Relaxed structures: P6/mmm YGa2(0001) on Fm-3m Rh(111)

3 cells of YGa2(0001) on 7 of Rh(111), with [01-10] along [2-31]; the film is strained by −1.6% and −1.6% in the plane and +1.8% along its normal. The learned potential PET-MAD placed the film on the substrate, for up to three pairs of terminations. DFT then relaxed up to 6 Å on each side of the interface, with the rest of the substrate held and the rest of the film rigid, and the same atoms of each slab alone.

The interface (18 Ga, 42 Rh and 9 Y atoms), relaxed in r2SCAN+rVV10:
69
Lattice="-1.3416 6.971 0 -5.3662 -4.6473 0 0 0 38.4" pbc="T T F"
Rh -5.364 -1.55 7.508
Rh -2.681 -1.55 7.508
Rh -4.022 0.774 7.508
Rh -1.339 0.774 7.508
Rh -5.364 3.098 7.508
Rh -2.681 3.098 7.508
Rh -1.339 5.421 7.508
Rh -5.365 -3.1 9.647
Rh -4.024 -0.777 9.647
Rh -1.341 -0.777 9.647
Rh -5.365 1.547 9.647
Rh -2.682 1.547 9.647
Rh -4.024 3.87 9.647
Rh -1.341 3.87 9.647
Rh -5.36 -4.643 11.81
Rh -4.019 -2.319 11.81
Rh -5.36 0.005 11.81
Rh -2.677 0.005 11.81
Rh -4.019 2.328 11.81
Rh -1.336 2.328 11.81
Rh -2.677 4.652 11.81
Rh -2.685 -1.55 14.008
Rh -5.356 -1.534 14.008
Rh -4.006 0.776 14.012
Rh -1.338 0.787 14.006
Rh -5.357 3.108 14.004
Rh -2.678 3.101 14.018
Rh -1.335 5.426 13.998
Rh -1.354 -0.762 16.124
Rh -5.342 1.546 16.131
Rh -5.351 -3.067 16.164
Rh -4.017 -0.774 16.231
Rh -2.675 1.565 16.241
Rh -4.021 3.878 16.216
Rh -1.343 3.87 16.188
Rh -6.7 2.327 18.21
Rh -2.678 4.692 18.347
Rh -5.408 0.035 18.353
Rh -2.629 0.031 18.418
Rh -4.045 2.293 18.432
Rh -4.005 -2.359 18.469
Rh -1.311 2.338 18.458
Y -4.158 -0.49 20.683
Y -0.154 0.389 20.715
Y -2.846 3.398 20.714
Ga -1.943 -1.211 22.793
Ga -4.629 1.872 22.781
Ga -0.602 2.658 22.814
Ga -3.725 -2.771 22.932
Ga -1.054 4.981 22.922
Ga -2.391 1.108 22.963
Y -4.181 -0.443 24.933
Y -0.154 0.33 24.931
Y -2.838 3.432 24.936
Ga -3.733 -2.766 27.006
Ga -1.944 -1.217 26.987
Ga -2.392 1.107 27.006
Ga -4.628 1.881 26.987
Ga -0.603 2.656 26.987
Ga -1.05 4.98 27.006
Y -4.179 -0.444 29.066
Y -0.154 0.331 29.066
Y -2.838 3.429 29.066
Ga -3.736 -2.769 30.942
Ga -1.947 -1.22 30.934
Ga -2.395 1.104 30.942
Ga -4.631 1.878 30.934
Ga -0.606 2.652 30.934
Ga -1.053 4.976 30.942

The strained slab of P6/mmm YGa2(0001) alone (18 Ga and 9 Y atoms), relaxed in r2SCAN+rVV10:
27
Lattice="-1.3416 6.971 0 -5.3662 -4.6473 0 0 0 23.04" pbc="T T F"
Y -4.203 -0.417 6.506
Y -0.178 0.357 6.506
Y -2.861 3.456 6.506
Ga -3.751 -2.74 8.456
Ga -1.961 -1.192 8.455
Ga -2.409 1.133 8.456
Ga -4.645 1.906 8.455
Ga -0.62 2.681 8.455
Ga -1.068 5.006 8.456
Y -4.196 -0.417 10.537
Y -0.172 0.358 10.537
Y -2.855 3.456 10.537
Ga -3.749 -2.737 12.598
Ga -1.96 -1.188 12.579
Ga -2.407 1.136 12.598
Ga -4.643 1.91 12.579
Ga -0.619 2.684 12.579
Ga -1.066 5.009 12.598
Y -4.195 -0.415 14.657
Y -0.17 0.36 14.657
Y -2.853 3.458 14.657
Ga -3.752 -2.74 16.534
Ga -1.963 -1.192 16.525
Ga -2.41 1.132 16.534
Ga -4.646 1.907 16.525
Ga -0.622 2.681 16.525
Ga -1.069 5.005 16.534

The interface (18 Ga, 42 Rh and 9 Y atoms), relaxed in r2SCAN+rVV10:
69
Lattice="-1.3416 6.971 0 -5.3662 -4.6473 0 0 0 38.4" pbc="T T F"
Rh -5.364 -1.55 7.599
Rh -2.681 -1.55 7.599
Rh -4.022 0.774 7.599
Rh -1.339 0.774 7.599
Rh -5.364 3.098 7.599
Rh -2.681 3.098 7.599
Rh -1.339 5.421 7.599
Rh -5.365 -3.1 9.738
Rh -4.024 -0.777 9.738
Rh -1.341 -0.777 9.738
Rh -5.365 1.547 9.738
Rh -2.682 1.547 9.738
Rh -4.024 3.87 9.738
Rh -1.341 3.87 9.738
Rh -5.36 -4.643 11.9
Rh -4.019 -2.319 11.9
Rh -5.36 0.005 11.9
Rh -2.677 0.005 11.9
Rh -4.019 2.328 11.9
Rh -1.336 2.328 11.9
Rh -2.677 4.652 11.9
Rh -2.673 -1.551 14.093
Rh -5.35 -1.542 14.092
Rh -4.01 0.78 14.104
Rh -1.334 0.782 14.105
Rh -5.362 3.107 14.092
Rh -2.675 3.099 14.105
Rh -1.331 5.426 14.087
Rh -1.343 -0.768 16.246
Rh -5.348 1.557 16.246
Rh -1.332 3.863 16.247
Rh -5.352 -3.073 16.281
Rh -4 -0.789 16.283
Rh -2.676 1.551 16.302
Rh -4.039 3.87 16.282
Rh -5.379 0.006 18.383
Rh -6.685 2.306 18.381
Rh -2.658 4.673 18.381
Rh -2.666 -0.004 18.505
Rh -4.022 2.329 18.504
Rh -1.323 2.336 18.508
Rh -4.013 -2.319 18.736
Ga -1.331 5.426 20.42
Ga -5.561 -3.523 20.503
Ga -4.279 -0.375 20.503
Ga -3.537 3.913 20.502
Ga -2.671 1.555 20.566
Ga -4.011 -2.318 21.946
Y -1.983 -0.576 22.677
Y -4.866 2.021 22.674
Y -1.17 3.217 22.678
Ga -4.015 -2.316 24.585
Ga -2.674 1.557 24.701
Ga -1.332 5.428 24.713
Ga -4.458 -0.006 24.993
Ga -0.429 0.792 24.99
Ga -3.132 3.882 24.992
Y -2.226 -0.767 26.869
Y -4.909 2.331 26.869
Y -0.884 3.106 26.869
Ga -4.015 -2.317 28.944
Ga -2.674 1.556 28.944
Ga -1.332 5.429 28.944
Ga -4.463 0.008 28.954
Ga -0.439 0.782 28.954
Ga -3.122 3.881 28.954
Y -2.232 -0.767 30.901
Y -4.915 2.331 30.901
Y -0.89 3.105 30.901

The strained slab of P6/mmm YGa2(0001) alone (18 Ga and 9 Y atoms), relaxed in r2SCAN+rVV10:
27
Lattice="-1.3416 6.971 0 -5.3662 -4.6473 0 0 0 24" pbc="T T F"
Ga -4.016 -2.306 6.974
Ga -4.457 0.015 6.984
Ga -0.432 0.79 6.983
Ga -2.675 1.567 6.974
Ga -3.115 3.888 6.984
Ga -1.333 5.439 6.976
Y -2.224 -0.758 8.826
Y -4.907 2.34 8.826
Y -0.882 3.114 8.826
Ga -4.014 -2.306 10.922
Ga -2.672 1.566 10.922
Ga -1.331 5.439 10.922
Ga -4.458 0.016 10.983
Ga -0.433 0.791 10.983
Ga -3.116 3.889 10.983
Y -2.223 -0.758 12.997
Y -4.906 2.341 12.997
Y -0.882 3.115 12.997
Ga -4.013 -2.307 15.073
Ga -4.461 0.017 15.083
Ga -0.436 0.792 15.083
Ga -2.671 1.566 15.073
Ga -3.119 3.89 15.083
Ga -1.33 5.438 15.073
Y -2.229 -0.758 17.029
Y -4.912 2.34 17.029
Y -0.888 3.115 17.029
